Relaxed structures from a DFT study of these cases:
- an O vacancy with added S near the interface of amorphous Al2O3 on amorphous InGaZnO4
- an O vacancy near the interface of amorphous Al2O3 on amorphous InGaZnO4

They can include metastable forms and reference structures, such as a clean host or a free molecule. Learned potentials proposed many of the starting structures, and made any amorphous part.

A periodic cell (Al52Ga20In20O157SZn20, charge +4), relaxed in r2SCAN:
270
Lattice="11 0 0 0 11 0 0 0 25.6374" pbc="T T T"
Ga 8.28 3.754 0.273
O 7.571 9.477 0.25
O 0.278 9.912 0.251
In 2.581 3.952 0.51
Zn 6.933 0.239 0.702
Zn 3.544 0.539 0.694
O 5.691 7.175 0.665
Ga 5.683 5.285 1.101
O 8.968 5.303 1.124
In 3.564 7.507 1.088
In 9.414 9.092 1.062
O 5.846 3.234 1.189
In 10.96 6.144 1.18
O 1.39 7.721 1.155
O 3.833 5.385 1.355
O 9.12 2.764 1.629
Zn 0.041 2.882 1.649
O 3.356 9.803 1.609
O 0.399 0.965 1.743
O 3.079 2.201 1.66
Zn 1.476 9.648 1.845
O 0.926 4.48 2.204
O 5.835 0.296 2.385
O 8.794 10.633 2.446
O 9.649 7.534 2.542
Ga 5.806 2.132 2.592
O 6.393 5.546 2.891
Zn 8.447 5.827 2.981
Ga 10.375 0.292 3.097
O 4.309 7.682 3.104
Ga 2.85 2.021 3.456
Zn 8.875 2.866 3.536
O 0.403 9.726 3.503
In 4.293 9.883 3.493
O 1.055 6.715 3.746
O 7.17 2.124 3.839
O 4.599 2.7 3.909
Zn 4.973 4.7 3.979
Ga 1.328 4.864 3.995
Ga 10.734 7.986 3.979
In 7.373 10.914 4.104
O 2.933 0.361 4.185
O 9.385 4.552 4.244
Zn 2.876 7.111 4.253
In 6.047 7.313 4.308
O 1.643 3.005 4.384
O 10.118 1.476 4.482
O 6.035 9.369 4.475
O 3.2 5.195 4.586
O 7.949 6.868 4.992
Zn 1.616 10.187 5.026
O 2.958 8.812 5.11
O 8.776 10.05 5.438
Ga 5.697 2.41 5.51
O 6.159 4.234 5.582
Zn 0.149 2.933 5.677
O 10.66 8.127 5.789
O 6.545 0.86 5.893
O 0.851 4.899 5.924
In 8.336 4.975 5.958
O 5.059 6.795 6.137
In 2.792 4.063 6.414
In 9.771 0.535 6.451
O 4.129 2.344 6.607
In 8.668 8.233 6.567
Zn 0.299 6.534 6.736
O 0.833 10.753 6.716
In 3.858 8.257 6.929
O 9.719 2.632 7.014
Zn 2.723 0.916 7.088
O 1.504 2.529 7.201
Zn 5.683 5.349 7.333
O 4.114 10.356 7.296
O 9.418 6.283 7.384
O 1.741 7.678 7.599
In 6.34 10.759 7.588
O 7.02 8.757 7.742
O 7.449 4.433 7.785
Ga 0.801 9.291 7.869
O 8.418 0.385 8.084
O 4.016 4.516 8.085
In 8.093 2.521 8.483
O 6.081 1.854 8.574
Ga 4.404 2.667 8.557
O 10.102 9.037 8.6
In 0.234 3.031 8.798
Zn 8.574 5.491 9.012
O 3.321 1.126 9.113
O 4.158 8.28 9.061
O 5.912 6.081 9.215
Ga 3.854 10.194 9.206
O 1.928 9.738 9.346
O 10.949 1.105 9.544
O 9.421 3.788 9.644
Zn 2.221 7.614 9.57
In 6.311 8.121 9.611
O 5.709 10.311 9.72
In 9.367 10.875 9.908
O 1.655 3.88 10.047
Zn 1.639 0.493 10.129
Ga 9.972 7.892 10.113
Ga 4.599 5.243 10.187
O 8.306 7.039 10.188
O 0.474 6.91 10.336
Zn 6.168 1.153 10.408
O 4.516 3.383 10.37
O 8.093 1.461 10.529
O 3.157 6.383 10.732
Ga 2.878 2.981 11.182
O 9.72 9.351 11.273
In 1.192 5.346 11.583
O 2.173 1.393 11.709
In 9.17 2.782 11.711
O 3.433 9.359 11.799
O 5.404 5.849 11.92
Zn 7.508 6.26 11.895
Ga 4.215 7.494 11.915
O 5.932 8.373 11.903
O 5.289 1.13 12.044
O 10.85 3.774 12.282
O 8.135 4.541 12.374
Zn 5.094 10.258 12.366
O 2.846 4.236 12.526
O 10.158 1.097 12.773
Ga 0.978 1.254 13.082
Ga 9.797 8.928 13.069
O 8.354 7.663 13.19
O 0.577 8.311 13.346
Ga 2.331 9.153 13.3
Ga 5.969 2.059 13.423
Zn 4.351 4.949 13.404
O 3.294 7.352 13.476
O 0.659 5.626 13.632
O 7.801 2.196 13.677
Ga 6.735 8.316 13.737
O 5.897 3.852 13.849
O 1.564 10.759 13.944
Al 7.764 4.079 14.05
O 6.374 10.081 13.983
Al 0.039 4.051 14.094
O 1.016 2.582 14.311
Al 0.675 7.039 14.584
O 9.489 9.93 14.564
In 9.307 1.061 14.76
O 9.405 3.847 14.835
O 7.438 5.579 15.043
S 4.711 1.289 15.11
O 3.158 9.245 15.083
O 5.749 7.594 15.22
O 4.119 5.695 15.315
Al 3.667 7.522 15.305
O 10.227 7.251 15.541
Al 6.27 10.772 15.598
O 1.972 6.849 15.717
Al 1.99 10.436 15.684
O 2.951 3.5 15.909
Al 5.811 5.77 15.854
Al 8.683 6.488 15.989
Al 9.855 8.977 16.026
Al 1.34 2.569 16.098
O 0.581 4.324 16.071
Al 2.344 5.136 16.089
O 7.814 0.359 16.19
O 2.188 1.041 16.34
O 10.507 1.912 16.408
O 8.217 8.234 16.352
O 0.48 9.672 16.374
Al 4.449 2.99 16.598
Al 9.781 3.607 16.669
O 5.731 4.171 16.779
O 5.586 9.703 16.802
Al 6.571 8.209 16.989
O 8.045 2.85 17.226
O 8.926 5.193 17.197
O 3.956 7.672 17.289
O 6.635 6.408 17.412
Al 7.277 4.384 17.628
O 2.742 10.188 17.664
Al 7.862 1.188 17.767
Al 4.206 9.321 17.839
O 2.465 5.261 17.862
O 4.223 2.06 18.036
O 1.485 2.607 18.081
Al 0.976 9.601 18.092
Al 2.594 1.083 18.2
Al 2.743 6.91 18.357
O 10.281 3.534 18.509
O 6.445 0.569 18.642
O 1.371 7.967 18.588
O 10.186 9.113 18.581
O 9.304 0.832 18.738
Al 10.857 1.818 18.708
Al 1.147 4.321 18.681
O 0.876 0.231 18.84
O 6.792 8.521 18.757
O 0.108 5.758 18.965
Al 7.209 6.802 19.198
O 7.472 4.764 19.349
Al 9.433 5.049 19.256
Al 10.687 7.468 19.285
O 8.952 6.848 19.393
Al 5.099 1.546 19.515
O 4.556 9.357 19.631
Al 9.461 10.326 19.665
Al 6.379 10.001 19.807
O 3.308 0.892 19.923
O 3.477 6.746 19.956
O 1.888 4.243 20.363
O 5.954 6.406 20.392
O 0.431 1.929 20.481
O 5.981 2.826 20.486
O 7.982 10.231 20.538
Al 0.985 0.204 20.737
Al 6.152 4.637 20.819
Al 4.85 7.785 20.758
O 5.558 0.372 20.898
O 2.075 9.757 20.863
O 9.757 4.699 20.979
O 0.116 7.472 21.025
Al 3.765 10.484 20.968
Al 2.964 5.479 21.062
O 10.452 10.364 21.085
Al 1.312 2.999 21.509
O 6.194 8.808 21.478
O 4.378 4.595 21.677
Al 6.593 1.669 21.841
Al 1.684 8.207 21.808
Al 0.045 5.753 21.859
O 3.617 8.233 22.031
O 1.811 6.306 22.132
Al 7.591 9.637 22.159
O 8.258 2.341 22.265
O 7.181 4.861 22.327
Al 8.845 4.169 22.42
O 1.005 0.471 22.547
O 2.701 2.454 22.522
O 0.465 4.005 22.657
O 3.873 10.925 22.781
Al 4.145 3.373 22.947
Al 10.602 10.249 22.884
O 6.998 0.122 23.043
O 9.06 9.083 22.999
O 9.778 5.951 23.11
O 5.61 2.398 23.157
Al 2.476 0.85 23.328
O 0.761 8.862 23.287
Al 6.584 5.766 23.734
O 5.019 6.444 23.653
Al 4.149 7.929 23.665
Al 9.272 7.474 23.783
Al 5.353 10.838 23.77
Al 8.682 1.688 23.878
O 9.996 0.524 24.196
O 9.315 3.541 24.209
O 7.578 7.17 24.22
Al 0.103 3.932 24.35
O 5.364 9.131 24.275
O 4.063 3.486 24.711
O 2.819 8.045 24.778
O 2.149 0.524 24.985
Al 5.704 2.639 25.046
Al 1.041 8.398 25.03
O 6.696 4.617 25.116
O 7.515 1.963 25.218
O 0.996 5.15 25.233
O 10.265 7.659 25.25
Al 6.559 8.227 25.225
O 5.203 0.813 25.263
O 0.588 2.572 25.352
Al 0.441 0.74 25.506

A periodic cell (Al52Ga20In20O157SZn20), relaxed in r2SCAN:
270
Lattice="11 0 0 0 11 0 0 0 25.6374" pbc="T T T"
O 7.577 9.482 0.227
O 0.288 9.917 0.235
Ga 8.298 3.757 0.317
In 2.568 3.948 0.495
Zn 6.954 0.257 0.672
Zn 3.558 0.543 0.688
O 5.708 7.182 0.657
In 9.418 9.089 1.046
Ga 5.69 5.297 1.081
O 8.965 5.329 1.106
In 3.579 7.51 1.074
O 1.393 7.72 1.138
O 5.844 3.228 1.175
In 10.948 6.143 1.187
O 3.836 5.385 1.311
O 3.088 2.207 1.643
O 9.091 2.658 1.598
Zn 10.992 2.889 1.638
O 3.357 9.807 1.586
O 0.421 0.969 1.735
Zn 1.48 9.649 1.833
O 0.933 4.463 2.185
O 5.834 0.28 2.345
O 8.809 10.604 2.442
O 9.649 7.547 2.534
Ga 5.811 2.114 2.571
O 6.392 5.544 2.865
Zn 8.45 5.816 2.967
Ga 10.382 0.296 3.077
O 4.301 7.69 3.08
Ga 2.85 2.017 3.436
Zn 8.869 2.874 3.5
O 0.415 9.726 3.489
In 4.284 9.868 3.481
O 1.054 6.707 3.698
O 7.18 2.084 3.807
O 4.604 2.671 3.888
Zn 4.994 4.68 3.978
Ga 1.341 4.864 3.973
Ga 10.748 7.982 3.963
O 2.915 0.347 4.141
In 7.385 10.907 4.095
O 9.376 4.542 4.253
Zn 2.877 7.108 4.257
In 6.033 7.306 4.282
O 1.645 2.998 4.369
O 6.04 9.369 4.446
O 10.123 1.462 4.471
O 3.211 5.18 4.556
O 7.938 6.87 4.968
Zn 1.617 10.183 5.031
O 2.964 8.82 5.117
O 8.777 10.045 5.438
Ga 5.714 2.406 5.5
O 6.183 4.21 5.527
Zn 0.131 2.952 5.66
O 10.668 8.123 5.763
O 6.574 0.86 5.893
O 0.861 4.904 5.896
In 8.286 4.969 5.951
O 5.065 6.809 6.115
In 9.781 0.529 6.447
In 2.8 4.036 6.375
O 4.143 2.314 6.58
In 8.674 8.217 6.552
Zn 0.3 6.532 6.728
O 0.836 10.742 6.72
In 3.876 8.274 6.924
O 9.726 2.612 7
Zn 2.739 0.924 7.106
O 1.501 2.515 7.173
O 4.131 10.384 7.286
Zn 5.658 5.381 7.368
O 9.416 6.29 7.361
O 1.746 7.681 7.603
In 6.365 10.778 7.605
O 7.041 8.768 7.743
O 7.439 4.428 7.786
Ga 0.827 9.297 7.896
O 4.005 4.502 8.011
O 8.442 0.387 8.092
In 8.108 2.54 8.472
Ga 4.428 2.71 8.541
O 6.096 1.867 8.573
O 10.131 9.041 8.621
In 0.272 3.025 8.807
Zn 8.575 5.498 9.002
O 4.191 8.311 9.033
O 3.349 1.156 9.128
Ga 3.89 10.212 9.195
O 5.929 6.097 9.259
O 1.965 9.756 9.352
O 10.989 1.088 9.532
O 9.458 3.79 9.613
Zn 2.262 7.601 9.568
In 6.315 8.129 9.62
O 5.74 10.342 9.722
In 9.391 10.886 9.922
O 1.737 3.878 9.988
Ga 9.999 7.884 10.129
Zn 1.674 0.495 10.165
O 8.332 7.052 10.186
Ga 4.702 5.282 10.341
Zn 6.18 1.198 10.431
O 4.57 3.419 10.355
O 0.501 6.907 10.359
O 8.122 1.474 10.524
O 3.208 6.416 10.762
Ga 2.926 2.984 11.169
O 9.753 9.356 11.284
In 1.27 5.326 11.567
O 2.203 1.404 11.735
In 9.194 2.816 11.692
O 3.44 9.397 11.848
Zn 7.531 6.242 11.891
O 5.933 8.451 11.911
O 5.443 5.927 12.008
Ga 4.236 7.523 11.966
O 5.342 1.183 12.087
O 10.955 3.708 12.166
O 8.165 4.53 12.361
Zn 5.109 10.313 12.394
O 2.882 4.223 12.502
O 10.169 1.109 12.786
Ga 0.987 1.313 13.104
Ga 9.806 8.92 13.079
O 8.362 7.665 13.181
Ga 2.328 9.171 13.335
Zn 4.354 4.907 13.448
O 0.581 8.298 13.371
Ga 5.975 2.083 13.533
O 3.277 7.377 13.506
O 0.673 5.588 13.649
O 7.829 2.211 13.741
Ga 6.734 8.306 13.726
O 5.922 3.875 13.93
Al 10.998 4.011 13.913
Al 7.769 4.096 14.029
O 6.416 10.07 14.005
O 1.543 10.784 13.959
O 0.985 2.629 14.364
Al 0.682 7.006 14.593
O 9.495 9.915 14.574
In 9.318 1.052 14.772
O 9.461 3.927 14.828
O 7.452 5.591 15.041
S 4.718 1.216 15.132
O 3.114 9.241 15.127
O 5.747 7.579 15.215
O 4.105 5.697 15.349
Al 3.647 7.517 15.33
O 10.229 7.237 15.54
Al 6.291 10.758 15.615
O 1.96 6.821 15.745
Al 1.958 10.456 15.704
Al 5.813 5.726 15.83
O 2.949 3.476 15.927
Al 8.695 6.464 15.995
Al 9.848 8.96 16.035
Al 1.312 2.564 16.145
Al 2.376 5.118 16.139
O 7.844 0.306 16.222
O 2.113 1.027 16.395
O 10.469 1.914 16.413
O 0.618 4.31 16.383
O 8.218 8.206 16.366
O 0.462 9.66 16.398
Al 4.452 2.932 16.585
Al 9.797 3.61 16.682
O 5.714 4.144 16.79
O 5.589 9.681 16.804
Al 6.558 8.177 16.981
O 8.019 2.827 17.214
O 8.899 5.17 17.202
O 3.95 7.678 17.3
O 6.609 6.384 17.41
Al 7.262 4.355 17.631
O 2.733 10.182 17.704
Al 7.865 1.173 17.774
Al 4.205 9.325 17.84
O 2.544 5.263 17.903
O 4.209 2.035 18.051
Al 0.966 9.59 18.117
Al 2.565 1.069 18.214
O 1.468 2.58 18.152
Al 2.747 6.917 18.381
O 10.222 3.501 18.547
Al 1.096 4.349 18.547
O 6.44 0.548 18.643
O 1.367 7.959 18.599
O 10.177 9.098 18.604
O 9.292 0.826 18.768
Al 10.844 1.822 18.762
O 6.777 8.501 18.751
O 0.845 0.211 18.88
O 0.068 5.765 18.875
Al 7.198 6.784 19.19
Al 9.432 5.046 19.256
Al 10.672 7.443 19.306
O 7.451 4.738 19.351
O 8.923 6.832 19.401
Al 5.084 1.513 19.524
O 4.556 9.344 19.634
Al 9.464 10.315 19.679
Al 6.374 9.979 19.805
O 3.301 0.857 19.945
O 3.464 6.768 19.987
O 1.826 4.285 20.33
O 5.942 6.386 20.382
O 0.408 1.91 20.529
O 5.983 2.797 20.482
O 7.976 10.213 20.535
Al 0.966 0.192 20.764
Al 6.142 4.618 20.804
Al 4.853 7.769 20.767
O 5.559 0.348 20.903
O 2.037 9.735 20.861
O 9.772 4.7 20.977
O 0.102 7.458 21.029
Al 3.735 10.425 20.985
Al 2.935 5.475 21.055
O 10.423 10.378 21.116
Al 1.299 3.035 21.473
O 6.207 8.78 21.477
O 4.361 4.565 21.631
Al 6.597 1.653 21.836
Al 0.068 5.772 21.841
Al 1.653 8.165 21.79
O 3.628 8.304 22.019
O 1.847 6.297 22.181
Al 7.589 9.624 22.155
O 8.26 2.341 22.265
O 7.179 4.854 22.315
Al 8.858 4.194 22.41
O 2.684 2.458 22.495
O 1.005 0.435 22.575
O 0.471 4.006 22.661
O 3.864 10.937 22.784
Al 4.135 3.369 22.919
Al 10.6 10.232 22.9
O 6.986 0.106 23.032
O 9.052 9.077 23.014
O 5.604 2.4 23.138
O 9.79 5.933 23.119
Al 2.471 0.866 23.323
O 0.751 8.839 23.29
O 5.02 6.448 23.59
Al 4.147 7.923 23.641
Al 6.571 5.765 23.716
Al 9.279 7.459 23.777
Al 5.346 10.834 23.76
Al 8.704 1.723 23.883
O 9.993 0.533 24.208
O 9.316 3.543 24.211
O 7.578 7.164 24.203
Al 0.097 3.957 24.344
O 5.361 9.128 24.269
O 4.053 3.482 24.686
O 2.829 8.049 24.77
O 2.158 0.554 24.985
Al 5.71 2.653 25.025
Al 1.045 8.387 25.021
O 6.689 4.609 25.099
O 5.2 0.819 25.243
O 7.501 1.961 25.188
O 0.992 5.167 25.232
O 10.263 7.663 25.246
Al 6.562 8.224 25.211
O 0.59 2.59 25.344
Al 0.448 0.752 25.504

A periodic cell (Al52Ga20In20O157SZn20, charge +1, net moment 1 μB), relaxed in r2SCAN:
270
Lattice="11 0 0 0 11 0 0 0 25.6374" pbc="T T T"
O 7.558 9.481 0.23
O 0.276 9.915 0.236
Ga 8.296 3.749 0.306
In 2.568 3.959 0.489
Zn 6.936 0.258 0.677
Zn 3.541 0.552 0.686
O 5.701 7.19 0.674
In 9.4 9.096 1.047
Ga 5.687 5.302 1.073
O 8.959 5.328 1.091
In 3.574 7.516 1.081
O 1.388 7.719 1.143
O 5.823 3.231 1.168
In 10.936 6.146 1.163
O 3.834 5.388 1.331
O 3.083 2.215 1.65
O 9.085 2.665 1.605
Zn 10.992 2.905 1.633
O 3.333 9.829 1.61
O 0.407 0.977 1.736
Zn 1.455 9.648 1.836
O 0.918 4.494 2.188
O 5.821 0.298 2.364
O 9.636 7.552 2.54
O 8.781 10.612 2.456
Ga 5.776 2.132 2.57
O 6.391 5.566 2.863
Zn 8.44 5.825 2.94
Ga 10.354 0.319 3.071
O 4.283 7.716 3.096
Ga 2.838 2.043 3.442
Zn 8.843 2.902 3.494
O 0.391 9.748 3.496
In 4.257 9.901 3.499
O 1.045 6.739 3.746
O 7.143 2.126 3.821
O 4.589 2.71 3.899
Zn 4.973 4.718 3.953
Ga 1.335 4.897 3.975
Ga 10.722 8.004 3.973
In 7.356 10.938 4.109
O 2.912 0.398 4.207
O 1.626 3.036 4.349
O 9.359 4.568 4.256
Zn 2.866 7.149 4.289
In 6.023 7.343 4.276
O 10.093 1.484 4.475
O 6.005 9.411 4.487
O 3.203 5.215 4.58
O 7.918 6.921 4.988
Zn 1.579 10.217 5.034
O 2.947 8.87 5.138
Ga 5.75 2.464 5.484
O 6.171 4.282 5.527
O 8.737 10.074 5.46
Zn 0.128 2.961 5.623
O 10.643 8.165 5.779
O 6.625 0.938 5.946
O 0.855 4.922 5.928
In 8.274 5.022 5.945
O 5.054 6.869 6.125
In 2.809 4.089 6.394
In 9.747 0.554 6.451
O 4.187 2.39 6.603
In 8.64 8.256 6.564
Zn 0.29 6.57 6.718
O 0.791 10.778 6.724
In 3.885 8.346 6.931
Zn 2.789 0.967 7.048
O 9.755 2.636 7.024
O 1.536 2.513 7.125
Zn 5.659 5.426 7.338
O 4.152 10.462 7.305
O 9.397 6.342 7.371
O 1.738 7.731 7.606
In 6.379 10.854 7.657
O 7.44 4.451 7.786
O 7.042 8.845 7.802
Ga 0.796 9.332 7.883
O 8.455 0.442 8.146
O 4.011 4.562 8.066
In 8.106 2.582 8.496
Ga 4.443 2.745 8.547
O 6.101 1.905 8.645
In 0.255 3.026 8.705
O 10.12 9.11 8.67
Zn 8.535 5.567 8.992
O 4.197 8.391 9.047
O 3.335 1.228 9.165
O 5.955 6.162 9.236
Ga 3.892 10.298 9.207
O 1.964 9.818 9.329
O 10.946 1.187 9.642
O 9.486 3.867 9.602
Zn 2.274 7.719 9.563
In 6.306 8.195 9.66
O 5.714 10.428 9.813
O 1.681 3.84 9.961
In 9.37 10.945 9.997
Zn 1.637 0.523 10.156
Ga 4.686 5.318 10.243
O 8.336 7.087 10.23
Ga 9.989 7.947 10.157
O 4.558 3.453 10.374
O 0.526 7.019 10.377
Zn 6.182 1.297 10.539
O 8.125 1.572 10.581
O 3.198 6.449 10.713
Ga 2.903 2.95 11.115
In 1.324 5.384 11.413
O 9.784 9.395 11.359
In 9.292 2.99 11.611
O 2.168 1.399 11.756
Zn 7.508 6.243 11.906
O 5.896 8.49 11.939
O 3.385 9.383 11.884
O 5.398 5.942 11.963
Ga 4.216 7.551 11.962
O 5.307 1.283 12.205
O 10.826 4.229 12.273
O 2.763 4.203 12.442
O 8.027 4.482 12.376
Zn 5.043 10.37 12.402
O 10.134 1.325 12.78
Ga 0.969 1.258 13.132
Ga 9.779 8.851 13.136
O 8.297 7.664 13.195
Zn 4.204 4.986 13.307
Ga 2.254 9.062 13.345
O 3.228 7.318 13.498
O 0.513 8.115 13.497
Ga 5.856 2.223 13.685
Ga 6.684 8.325 13.769
O 7.678 2.273 13.937
O 1.435 10.685 13.939
Al 0.056 4.049 13.989
O 5.825 4.061 14.099
Al 7.847 4.1 14.088
O 6.303 10.09 14.055
O 1.078 5.422 14.32
O 0.971 2.602 14.358
O 9.481 9.95 14.564
In 9.246 1.09 14.764
O 9.511 3.897 14.844
Al 0.643 7.016 14.91
S 4.508 1.152 15.1
O 7.501 5.532 15.131
O 3.077 9.189 15.107
O 3.949 5.628 15.241
O 5.678 7.436 15.157
Al 3.673 7.477 15.353
Al 5.721 5.414 15.452
O 10.118 7.236 15.726
Al 1.902 10.38 15.695
Al 6.233 10.768 15.676
Al 2.18 5.065 15.822
O 2.897 3.398 15.889
O 1.98 6.903 16.076
Al 9.74 9.004 16.075
O 7.782 0.351 16.224
Al 1.264 2.481 16.159
Al 8.524 6.518 16.251
O 8.067 8.334 16.292
O 2.077 0.952 16.375
O 10.424 1.875 16.399
O 0.418 9.608 16.389
O 0.601 4.221 16.555
Al 9.759 3.568 16.728
O 5.515 9.65 16.792
O 5.572 4.338 16.933
Al 6.434 8.108 16.991
O 7.936 2.874 17.211
Al 3.963 3.679 17.245
O 8.968 5.123 17.279
O 4.087 7.612 17.301
O 6.903 6.409 17.443
Al 7.223 4.452 17.648
O 2.705 10.119 17.676
Al 7.814 1.21 17.784
O 2.749 5.024 17.794
Al 4.174 9.275 17.873
O 4.157 2.171 18.082
O 1.455 2.483 18.15
Al 0.944 9.534 18.109
Al 2.546 1.005 18.2
Al 2.725 6.808 18.195
Al 1.071 4.252 18.489
O 6.376 0.548 18.612
O 10.21 3.426 18.592
O 1.393 7.913 18.583
O 10.163 9.055 18.583
O 9.254 0.792 18.753
Al 10.822 1.757 18.805
O 6.741 8.503 18.755
O 0.823 0.149 18.886
O 0.144 5.716 18.866
Al 9.449 5.007 19.246
Al 7.253 6.819 19.235
Al 10.718 7.398 19.298
O 7.466 4.723 19.39
O 8.981 6.811 19.404
Al 5.066 1.523 19.513
O 4.526 9.321 19.641
Al 9.44 10.273 19.667
Al 6.344 9.97 19.81
O 3.32 0.806 19.88
O 3.452 6.694 19.855
O 1.866 4.204 20.261
O 5.948 6.38 20.367
O 0.413 1.859 20.542
O 5.973 2.789 20.478
O 7.952 10.195 20.526
Al 4.817 7.731 20.716
Al 0.943 0.138 20.779
Al 6.156 4.612 20.802
O 5.542 0.344 20.894
O 2.044 9.714 20.873
O 9.783 4.689 20.975
Al 2.929 5.445 20.981
O 0.102 7.447 21.023
Al 3.736 10.417 20.977
O 10.399 10.337 21.111
Al 1.309 3.011 21.453
O 6.173 8.767 21.463
O 4.357 4.562 21.609
Al 6.582 1.643 21.836
Al 0.063 5.758 21.839
Al 1.653 8.13 21.784
O 3.607 8.205 21.995
O 1.843 6.246 22.124
Al 7.561 9.605 22.151
O 8.249 2.326 22.259
O 7.182 4.848 22.316
Al 8.854 4.174 22.4
O 2.692 2.422 22.471
O 0.99 0.392 22.584
O 0.486 3.984 22.644
O 3.851 10.9 22.777
Al 4.123 3.37 22.906
Al 10.578 10.201 22.903
O 6.965 0.093 23.024
O 9.029 9.06 23.01
O 5.593 2.399 23.134
O 9.799 5.92 23.125
Al 2.46 0.84 23.317
O 0.735 8.801 23.286
O 5.013 6.412 23.631
Al 4.14 7.885 23.631
Al 6.573 5.751 23.72
Al 9.275 7.445 23.779
Al 5.333 10.812 23.76
Al 8.695 1.712 23.879
O 9.979 0.518 24.207
O 9.315 3.53 24.199
O 7.574 7.152 24.208
Al 0.099 3.949 24.327
O 5.352 9.104 24.252
O 4.039 3.478 24.677
O 2.826 8.044 24.768
O 2.147 0.551 24.983
Al 5.698 2.647 25.017
Al 1.041 8.383 25.023
O 6.692 4.6 25.104
O 5.188 0.807 25.24
O 7.492 1.956 25.187
O 0.991 5.163 25.218
Al 6.553 8.215 25.209
O 0.579 2.588 25.343
O 10.252 7.663 25.252
Al 0.435 0.752 25.5
